Relaxed structures from a DFT study of Zn on Ru's site at the prismatic ⟨a⟩ edge dislocation in Ru (P63/mmc)

They can include metastable forms and reference structures, such as a clean host or a free molecule. Learned potentials proposed many of the starting structures, and made any amorphous part.

The defect in the dipole's cell (Ru647Zn), relaxed in PBEsol with the first 422 atoms held:
648
Lattice="36.5623 0 0 1.2785 27.9945 0 0 0 8.4954" pbc="T T T"
Ru 24.765 1.202 0.001
Ru 27.54 1.221 0.001
Ru 21.99 1.262 0.001
Ru 30.333 1.317 0.001
Ru 19.19 1.385 0.001
Ru 33.139 1.44 0.001
Ru 16.396 1.511 0.001
Ru 13.59 1.647 0.001
Ru 35.95 1.571 0.001
Ru 2.203 1.706 0.001
Ru 5.069 1.844 0.001
Ru 10.767 1.772 0.001
Ru 7.897 1.909 0.001
Ru 26.142 3.534 0.001
Ru 20.654 3.629 0.001
Ru 23.401 3.554 0.001
Ru 28.887 3.576 0.001
Ru 17.89 3.741 0.001
Ru 31.65 3.666 0.001
Ru 34.426 3.784 0.001
Ru 0.657 3.914 0.001
Ru 15.121 3.865 0.001
Ru 12.313 3.998 0.001
Ru 3.474 4.056 0.001
Ru 9.509 4.143 0.001
Ru 6.395 4.243 0.001
Ru 22.066 5.915 0.001
Ru 24.777 5.869 0.001
Ru 27.488 5.876 0.001
Ru 30.207 5.932 0.001
Ru 19.352 6 0.001
Ru 32.933 6.026 0.001
Ru 16.627 6.112 0.001
Ru 35.669 6.143 0.001
Ru 13.882 6.231 0.001
Ru 1.887 6.271 0.001
Ru 4.671 6.44 0
Ru 8.126 6.424 0.002
Ru 11.076 6.373 0.001
Ru 20.774 8.295 0.001
Ru 18.115 8.397 0.001
Ru 34.137 8.417 0.001
Ru 15.479 8.521 0.001
Ru 36.764 8.554 0.001
Ru 2.775 8.739 0.001
Ru 12.884 8.674 0.001
Ru 5.314 8.927 0
Ru 10.343 8.872 0.001
Ru 7.816 8.973 0
Ru 16.89 10.828 0.001
Ru 1.378 11.002 0.001
Ru 14.286 10.968 0.001
Ru 11.699 11.111 0
Ru 3.963 11.15 0
Ru 9.12 11.232 0
Ru 6.54 11.268 0
Ru 15.657 13.281 0.001
Ru 2.6 13.446 0.001
Ru 13.059 13.422 0.001
Ru 10.453 13.534 0
Ru 5.211 13.555 0
Ru 7.834 13.588 0
Ru 14.404 15.726 0.001
Ru 3.868 15.844 0.001
Ru 11.784 15.834 0.001
Ru 6.508 15.903 0
Ru 9.151 15.898 0
Ru 15.769 18.034 0.001
Ru 2.503 18.141 0.001
Ru 13.133 18.141 0.001
Ru 5.159 18.216 0.001
Ru 7.822 18.243 0
Ru 10.483 18.217 0.001
Ru 17.189 20.329 0.001
Ru 1.092 20.422 0.001
Ru 14.523 20.439 0.001
Ru 3.776 20.514 0.001
Ru 11.845 20.524 0.001
Ru 6.469 20.566 0.001
Ru 9.158 20.57 0.001
Ru 15.982 22.708 0.001
Ru 2.343 22.786 0.001
Ru 13.249 22.813 0.001
Ru 5.077 22.868 0.001
Ru 7.804 22.904 0.001
Ru 10.526 22.884 0.001
Ru 20.261 24.809 0.001
Ru 17.467 24.945 0.001
Ru 34.643 24.894 0.001
Ru 37.432 25.022 0.001
Ru 3.651 25.136 0.001
Ru 14.694 25.067 0.001
Ru 6.417 25.216 0.001
Ru 9.171 25.229 0.001
Ru 11.925 25.176 0.001
Ru 21.782 27.03 0.001
Ru 30.282 26.962 0.001
Ru 33.114 27.098 0.001
Ru 18.981 27.157 0.001
Ru 35.924 27.229 0.001
Ru 16.175 27.292 0.001
Ru 2.173 27.36 0.001
Ru 13.38 27.418 0.001
Ru 4.981 27.483 0.001
Ru 10.567 27.534 0.001
Ru 7.786 27.562 0.001
Ru 26.152 0.435 2.125
Ru 23.372 0.461 2.125
Ru 28.958 0.516 2.125
Ru 20.559 0.578 2.125
Ru 31.766 0.639 2.125
Ru 17.763 0.703 2.125
Ru 14.957 0.839 2.125
Ru 34.579 0.771 2.125
Ru 0.827 0.902 2.125
Ru 3.659 1.037 2.125
Ru 12.157 0.965 2.125
Ru 6.496 1.134 2.125
Ru 9.307 1.102 2.125
Ru 22.014 2.82 2.125
Ru 24.768 2.768 2.125
Ru 27.522 2.782 2.125
Ru 19.245 2.928 2.125
Ru 30.288 2.863 2.125
Ru 16.472 3.05 2.125
Ru 33.07 2.978 2.125
Ru 35.86 3.106 2.125
Ru 2.108 3.243 2.125
Ru 13.678 3.187 2.125
Ru 10.872 3.315 2.124
Ru 4.968 3.399 2.125
Ru 7.934 3.515 2.124
Ru 23.413 5.112 2.125
Ru 26.134 5.093 2.125
Ru 28.861 5.13 2.125
Ru 20.689 5.183 2.125
Ru 31.595 5.213 2.125
Ru 17.957 5.288 2.125
Ru 34.339 5.323 2.125
Ru 0.541 5.446 2.125
Ru 15.217 5.404 2.125
Ru 12.43 5.527 2.125
Ru 3.346 5.568 2.125
Ru 6.318 5.638 2.125
Ru 9.603 5.611 2.124
Ru 22.092 7.472 2.125
Ru 19.414 7.556 2.125
Ru 16.748 7.666 2.125
Ru 35.508 7.695 2.125
Ru 1.57 7.84 2.125
Ru 14.112 7.795 2.125
Ru 4.108 8.04 2.125
Ru 6.596 8.019 2.122
Ru 11.534 7.96 2.124
Ru 9.025 8.075 2.125
Ru 18.169 9.961 2.125
Ru 15.552 10.085 2.125
Ru 36.681 10.11 2.125
Ru 12.957 10.219 2.124
Ru 2.706 10.267 2.124
Ru 5.28 10.43 2.124
Ru 10.38 10.374 2.124
Ru 7.823 10.495 2.124
Ru 16.926 12.399 2.125
Ru 14.328 12.541 2.125
Ru 1.331 12.571 2.125
Ru 3.927 12.704 2.124
Ru 11.735 12.678 2.124
Ru 6.529 12.803 2.124
Ru 9.135 12.777 2.124
Ru 15.679 14.852 2.125
Ru 2.579 14.997 2.124
Ru 13.073 14.981 2.124
Ru 5.198 15.096 2.124
Ru 7.83 15.126 2.124
Ru 10.457 15.081 2.124
Ru 14.427 17.294 2.125
Ru 3.847 17.399 2.124
Ru 11.796 17.395 2.124
Ru 6.497 17.454 2.124
Ru 9.149 17.451 2.124
Ru 15.822 19.598 2.125
Ru 2.46 19.695 2.125
Ru 13.163 19.7 2.124
Ru 5.136 19.769 2.124
Ru 7.815 19.795 2.124
Ru 10.493 19.772 2.124
Ru 17.312 21.883 2.125
Ru 1.005 21.973 2.125
Ru 14.585 21.995 2.125
Ru 3.73 22.066 2.125
Ru 6.45 22.121 2.124
Ru 9.16 22.127 2.124
Ru 11.872 22.081 2.124
Ru 18.818 24.131 2.125
Ru 36.076 24.216 2.125
Ru 2.289 24.333 2.125
Ru 16.049 24.255 2.125
Ru 5.052 24.422 2.124
Ru 10.537 24.442 2.125
Ru 13.284 24.367 2.125
Ru 7.796 24.463 2.124
Ru 20.35 26.348 2.125
Ru 34.553 26.429 2.125
Ru 17.544 26.485 2.125
Ru 14.748 26.611 2.125
Ru 37.363 26.559 2.125
Ru 3.606 26.682 2.125
Ru 11.949 26.733 2.125
Ru 6.4 26.777 2.125
Ru 9.174 26.795 2.124
Ru 24.765 1.202 4.249
Ru 27.54 1.221 4.249
Ru 21.99 1.262 4.249
Ru 30.333 1.317 4.249
Ru 19.19 1.385 4.249
Ru 33.139 1.44 4.249
Ru 16.396 1.511 4.249
Ru 13.59 1.647 4.249
Ru 35.95 1.571 4.249
Ru 2.203 1.706 4.249
Ru 5.069 1.844 4.248
Ru 10.767 1.772 4.249
Ru 7.897 1.909 4.248
Ru 26.142 3.534 4.249
Ru 20.654 3.629 4.249
Ru 23.401 3.554 4.249
Ru 28.887 3.576 4.249
Ru 17.89 3.741 4.249
Ru 31.65 3.666 4.249
Ru 34.426 3.784 4.249
Ru 0.657 3.914 4.249
Ru 15.121 3.864 4.249
Ru 12.313 3.998 4.249
Ru 3.474 4.056 4.248
Ru 9.509 4.143 4.249
Ru 6.395 4.243 4.249
Ru 22.066 5.915 4.249
Ru 24.777 5.869 4.249
Ru 27.488 5.876 4.249
Ru 30.207 5.932 4.249
Ru 19.352 6 4.249
Ru 32.933 6.026 4.249
Ru 16.627 6.112 4.249
Ru 35.669 6.143 4.249
Ru 13.882 6.231 4.248
Ru 1.887 6.271 4.248
Ru 4.671 6.439 4.248
Ru 8.126 6.424 4.25
Ru 11.076 6.373 4.249
Ru 20.774 8.295 4.249
Ru 18.115 8.397 4.249
Ru 34.137 8.417 4.249
Ru 15.479 8.521 4.249
Ru 36.764 8.554 4.249
Ru 2.775 8.739 4.248
Ru 12.884 8.674 4.248
Ru 5.314 8.927 4.248
Ru 10.343 8.872 4.249
Ru 7.816 8.973 4.247
Ru 16.89 10.828 4.249
Ru 1.378 11.002 4.248
Ru 14.286 10.968 4.249
Ru 11.699 11.111 4.248
Ru 3.963 11.15 4.248
Ru 9.12 11.232 4.248
Ru 6.54 11.268 4.248
Ru 15.657 13.281 4.249
Ru 2.6 13.446 4.248
Ru 13.059 13.422 4.248
Ru 10.453 13.534 4.248
Ru 5.211 13.555 4.248
Ru 7.834 13.588 4.248
Ru 14.404 15.726 4.248
Ru 3.868 15.844 4.248
Ru 11.784 15.834 4.248
Ru 6.508 15.903 4.248
Ru 9.151 15.898 4.248
Ru 15.769 18.034 4.249
Ru 2.503 18.141 4.248
Ru 13.133 18.141 4.248
Ru 5.159 18.216 4.248
Ru 7.822 18.243 4.248
Ru 10.483 18.217 4.248
Ru 17.189 20.329 4.249
Ru 1.092 20.422 4.249
Ru 14.523 20.439 4.248
Ru 3.776 20.514 4.248
Ru 11.845 20.524 4.248
Ru 6.469 20.566 4.248
Ru 9.158 20.57 4.248
Ru 15.982 22.708 4.249
Ru 2.343 22.786 4.249
Ru 13.249 22.813 4.248
Ru 5.077 22.868 4.248
Ru 7.804 22.904 4.248
Ru 10.526 22.884 4.248
Ru 20.261 24.809 4.249
Ru 17.467 24.945 4.249
Ru 34.643 24.894 4.249
Ru 37.432 25.022 4.249
Ru 3.651 25.136 4.249
Ru 14.694 25.067 4.249
Ru 6.417 25.216 4.248
Ru 9.171 25.229 4.248
Ru 11.925 25.176 4.248
Ru 21.782 27.03 4.249
Ru 30.282 26.962 4.249
Ru 33.114 27.098 4.249
Ru 18.981 27.157 4.249
Ru 35.924 27.229 4.249
Ru 16.175 27.292 4.249
Ru 2.173 27.36 4.249
Ru 13.38 27.418 4.249
Ru 4.981 27.483 4.249
Ru 10.567 27.534 4.248
Ru 7.786 27.562 4.248
Ru 26.152 0.435 6.373
Ru 23.372 0.461 6.373
Ru 28.958 0.516 6.373
Ru 20.559 0.578 6.373
Ru 31.766 0.639 6.373
Ru 17.763 0.703 6.373
Ru 14.957 0.839 6.372
Ru 34.579 0.771 6.373
Ru 0.827 0.902 6.372
Ru 3.659 1.037 6.372
Ru 12.157 0.965 6.373
Ru 6.496 1.134 6.372
Ru 9.307 1.102 6.372
Ru 22.014 2.82 6.373
Ru 24.768 2.768 6.373
Ru 27.522 2.782 6.373
Ru 19.245 2.928 6.373
Ru 30.288 2.863 6.373
Ru 16.472 3.05 6.373
Ru 33.07 2.978 6.373
Ru 35.86 3.106 6.372
Ru 2.108 3.243 6.372
Ru 13.678 3.187 6.373
Ru 10.872 3.315 6.372
Ru 4.968 3.399 6.372
Ru 7.934 3.515 6.372
Ru 23.413 5.112 6.373
Ru 26.134 5.093 6.373
Ru 28.861 5.13 6.373
Ru 20.689 5.183 6.373
Ru 31.595 5.213 6.373
Ru 17.957 5.288 6.373
Ru 34.339 5.323 6.372
Ru 0.541 5.446 6.372
Ru 15.217 5.404 6.373
Ru 12.43 5.527 6.373
Ru 3.346 5.568 6.373
Ru 6.318 5.638 6.373
Ru 9.602 5.611 6.372
Ru 22.092 7.472 6.373
Ru 19.414 7.556 6.373
Ru 16.748 7.666 6.373
Ru 35.508 7.695 6.373
Ru 1.57 7.84 6.373
Ru 14.112 7.795 6.372
Ru 4.108 8.04 6.372
Ru 6.596 8.019 6.37
Ru 11.534 7.96 6.372
Ru 9.025 8.075 6.372
Ru 18.169 9.961 6.373
Ru 15.552 10.085 6.372
Ru 36.681 10.11 6.372
Ru 12.957 10.219 6.372
Ru 2.706 10.267 6.372
Ru 5.28 10.43 6.371
Ru 10.38 10.374 6.372
Ru 7.823 10.495 6.371
Ru 16.926 12.399 6.372
Ru 14.328 12.541 6.372
Ru 1.331 12.571 6.372
Ru 3.927 12.704 6.372
Ru 11.735 12.678 6.372
Ru 6.529 12.803 6.371
Ru 9.135 12.777 6.371
Ru 15.679 14.852 6.372
Ru 2.579 14.997 6.372
Ru 13.073 14.981 6.372
Ru 5.198 15.096 6.371
Ru 7.83 15.126 6.372
Ru 10.457 15.081 6.371
Ru 14.427 17.294 6.372
Ru 3.847 17.399 6.372
Ru 11.796 17.395 6.372
Ru 6.497 17.454 6.372
Ru 9.149 17.451 6.372
Ru 15.822 19.598 6.372
Ru 2.46 19.695 6.372
Ru 13.163 19.7 6.372
Ru 5.136 19.769 6.372
Ru 7.815 19.795 6.372
Ru 10.493 19.772 6.372
Ru 17.312 21.883 6.372
Ru 1.005 21.973 6.372
Ru 14.585 21.995 6.372
Ru 3.73 22.066 6.372
Ru 6.45 22.121 6.372
Ru 9.16 22.127 6.372
Ru 11.872 22.081 6.372
Ru 18.818 24.131 6.372
Ru 36.076 24.216 6.373
Ru 2.289 24.333 6.372
Ru 16.049 24.255 6.372
Ru 5.052 24.422 6.372
Ru 10.537 24.442 6.372
Ru 13.284 24.367 6.372
Ru 7.796 24.463 6.372
Ru 20.35 26.348 6.372
Ru 34.553 26.429 6.373
Ru 17.544 26.485 6.372
Ru 14.748 26.611 6.372
Ru 37.363 26.559 6.372
Ru 3.606 26.682 6.372
Ru 11.949 26.733 6.372
Ru 6.4 26.777 6.372
Ru 9.174 26.795 6.372
Ru 23.445 8.224 0.001
Ru 26.122 8.2 0.001
Ru 28.802 8.227 0.001
Ru 31.477 8.304 0.001
Ru 24.787 10.545 0.003
Ru 27.44 10.539 0.001
Ru 22.143 10.602 0.001
Ru 30.09 10.598 0.003
Ru 19.509 10.703 0.002
Ru 32.725 10.704 0.001
Ru 35.343 10.842 0.001
Ru 23.48 12.917 0.001
Ru 26.106 12.865 0.001
Ru 28.739 12.896 0.001
Ru 20.865 13.018 0.002
Ru 31.357 13.002 0.001
Ru 18.258 13.145 0.002
Ru 33.963 13.14 0.002
Ru 36.562 13.296 0.001
Ru 22.206 15.32 -0.001
Ru 30.003 15.295 0
Ru 32.603 15.427 0
Ru 19.613 15.457 0.001
Ru 17.012 15.596 0.001
Ru 35.198 15.59 0.001
Ru 1.245 15.731 0.001
Ru 23.566 17.626 0.006
Ru 31.229 17.731 0.005
Ru 20.989 17.776 0.004
Ru 18.39 17.911 0.002
Ru 33.814 17.887 0.003
Ru 36.428 18.024 0.002
Ru 24.925 19.917 0.032
Ru 29.831 19.959 0.016
Ru 19.83 20.2 0.002
Ru 32.368 20.159 -0.001
Ru 34.992 20.303 0.002
Ru 24.321 22.381 0.005
Ru 27.604 22.361 0.015
Ru 30.593 22.428 0.002
Ru 21.504 22.469 0.001
Ru 18.72 22.591 0.001
Ru 33.398 22.553 0.001
Ru 36.161 22.676 0.001
Ru 25.995 24.482 0
Ru 28.968 24.593 0.002
Ru 23.065 24.684 0
Ru 31.83 24.755 0.001
Ru 24.631 26.895 0.001
Ru 27.442 26.862 0.001
Ru 24.78 7.427 2.125
Ru 27.47 7.431 2.125
Ru 30.161 7.485 2.125
Ru 32.846 7.576 2.125
Ru 23.453 9.779 2.125
Ru 26.114 9.751 2.125
Ru 28.779 9.778 2.125
Ru 20.804 9.857 2.125
Ru 31.434 9.857 2.125
Ru 34.069 9.975 2.125
Ru 24.794 12.11 2.125
Ru 27.43 12.089 2.125
Ru 22.155 12.162 2.125
Ru 30.06 12.166 2.125
Ru 19.535 12.272 2.125
Ru 32.689 12.265 2.125
Ru 35.297 12.41 2.125
Ru 26.094 14.388 2.125
Ru 28.732 14.425 2.126
Ru 23.489 14.471 2.125
Ru 20.88 14.578 2.125
Ru 31.331 14.56 2.125
Ru 18.283 14.716 2.125
Ru 33.935 14.704 2.125
Ru 36.532 14.86 2.125
Zn 27.405 16.683 2.126
Ru 24.838 16.764 2.125
Ru 29.962 16.849 2.126
Ru 22.266 16.885 2.125
Ru 19.658 17.03 2.125
Ru 32.538 16.995 2.125
Ru 17.05 17.167 2.125
Ru 35.153 17.156 2.125
Ru 1.21 17.294 2.125
Ru 26.184 19.045 2.126
Ru 23.613 19.126 2.125
Ru 28.586 19.098 2.125
Ru 21.069 19.329 2.125
Ru 31.158 19.257 2.125
Ru 33.729 19.448 2.125
Ru 18.464 19.473 2.125
Ru 36.36 19.582 2.125
Ru 22.852 21.626 2.125
Ru 25.763 21.565 2.123
Ru 29.281 21.554 2.126
Ru 32.057 21.727 2.125
Ru 20.052 21.765 2.125
Ru 34.832 21.856 2.125
Ru 27.529 23.758 2.125
Ru 24.421 23.867 2.125
Ru 30.467 23.947 2.125
Ru 21.626 23.999 2.125
Ru 33.281 24.085 2.125
Ru 26.042 26.087 2.125
Ru 23.169 26.225 2.125
Ru 28.869 26.152 2.125
Ru 31.738 26.294 2.125
Ru 23.445 8.224 4.249
Ru 26.122 8.2 4.25
Ru 28.802 8.227 4.25
Ru 31.477 8.303 4.249
Ru 24.786 10.545 4.247
Ru 27.44 10.539 4.249
Ru 22.143 10.602 4.249
Ru 30.09 10.599 4.247
Ru 19.509 10.703 4.249
Ru 32.725 10.704 4.249
Ru 35.343 10.842 4.248
Ru 23.48 12.917 4.25
Ru 20.865 13.018 4.248
Ru 31.357 13.003 4.25
Ru 18.258 13.145 4.249
Ru 33.963 13.14 4.248
Ru 36.562 13.297 4.248
Ru 30.003 15.295 4.25
Ru 19.613 15.457 4.249
Ru 17.012 15.596 4.248
Ru 35.198 15.59 4.249
Ru 1.245 15.731 4.248
Ru 23.566 17.626 4.245
Ru 31.229 17.731 4.246
Ru 20.988 17.776 4.247
Ru 18.39 17.91 4.248
Ru 33.814 17.887 4.247
Ru 36.428 18.024 4.248
Ru 24.925 19.917 4.218
Ru 29.831 19.959 4.234
Ru 19.83 20.2 4.248
Ru 34.992 20.303 4.248
Ru 24.322 22.381 4.246
Ru 27.605 22.36 4.235
Ru 30.592 22.428 4.247
Ru 21.505 22.469 4.249
Ru 18.721 22.59 4.249
Ru 33.398 22.553 4.25
Ru 36.161 22.676 4.249
Ru 28.968 24.593 4.248
Ru 31.83 24.755 4.25
Ru 24.631 26.895 4.249
Ru 27.442 26.862 4.25
Ru 26.106 12.865 4.25
Ru 28.739 12.896 4.25
Ru 24.81 15.222 4.253
Ru 27.406 15.188 4.282
Ru 22.206 15.32 4.251
Ru 32.603 15.427 4.25
Ru 26.132 17.503 4.275
Ru 28.648 17.571 4.276
Ru 22.414 20.041 4.252
Ru 27.352 19.987 4.345
Ru 32.368 20.159 4.25
Ru 25.996 24.483 4.251
Ru 23.065 24.684 4.25
Ru 24.779 7.426 6.373
Ru 27.47 7.431 6.373
Ru 30.162 7.484 6.373
Ru 32.846 7.576 6.373
Ru 23.453 9.778 6.373
Ru 26.114 9.752 6.373
Ru 28.779 9.779 6.373
Ru 20.803 9.855 6.373
Ru 31.434 9.856 6.373
Ru 34.07 9.974 6.373
Ru 24.785 12.095 6.373
Ru 27.43 12.088 6.373
Ru 22.153 12.163 6.373
Ru 30.071 12.15 6.373
Ru 19.534 12.27 6.373
Ru 32.692 12.266 6.373
Ru 35.299 12.408 6.373
Ru 26.099 14.4 6.373
Ru 28.733 14.433 6.373
Ru 23.486 14.462 6.373
Ru 20.879 14.576 6.373
Ru 31.335 14.551 6.373
Ru 18.281 14.716 6.373
Ru 33.937 14.701 6.373
Ru 36.534 14.859 6.373
Ru 27.402 16.723 6.373
Ru 24.816 16.763 6.373
Ru 29.982 16.842 6.373
Ru 22.244 16.888 6.373
Ru 19.654 17.03 6.373
Ru 32.559 16.996 6.373
Ru 17.049 17.167 6.373
Ru 35.156 17.157 6.373
Ru 1.211 17.294 6.372
Ru 26.11 19.011 6.373
Ru 23.601 19.129 6.373
Ru 28.643 19.054 6.373
Ru 21.059 19.322 6.373
Ru 31.168 19.256 6.373
Ru 33.737 19.443 6.373
Ru 18.462 19.474 6.373
Ru 36.363 19.582 6.373
Ru 29.262 21.549 6.374
Ru 22.858 21.625 6.372
Ru 25.79 21.558 6.372
Ru 32.05 21.726 6.373
Ru 20.054 21.764 6.373
Ru 34.831 21.855 6.373
Ru 27.534 23.744 6.372
Ru 24.425 23.852 6.372
Ru 30.462 23.938 6.373
Ru 21.625 23.998 6.372
Ru 33.281 24.085 6.373
Ru 26.041 26.086 6.373
Ru 28.87 26.15 6.373
Ru 23.171 26.225 6.373
Ru 31.735 26.292 6.373
Ru 27.352 19.988 8.402
Ru 24.81 15.222 8.494
Ru 27.406 15.188 8.464
Ru 26.131 17.503 8.472
Ru 28.648 17.571 8.47
Ru 22.414 20.041 8.494
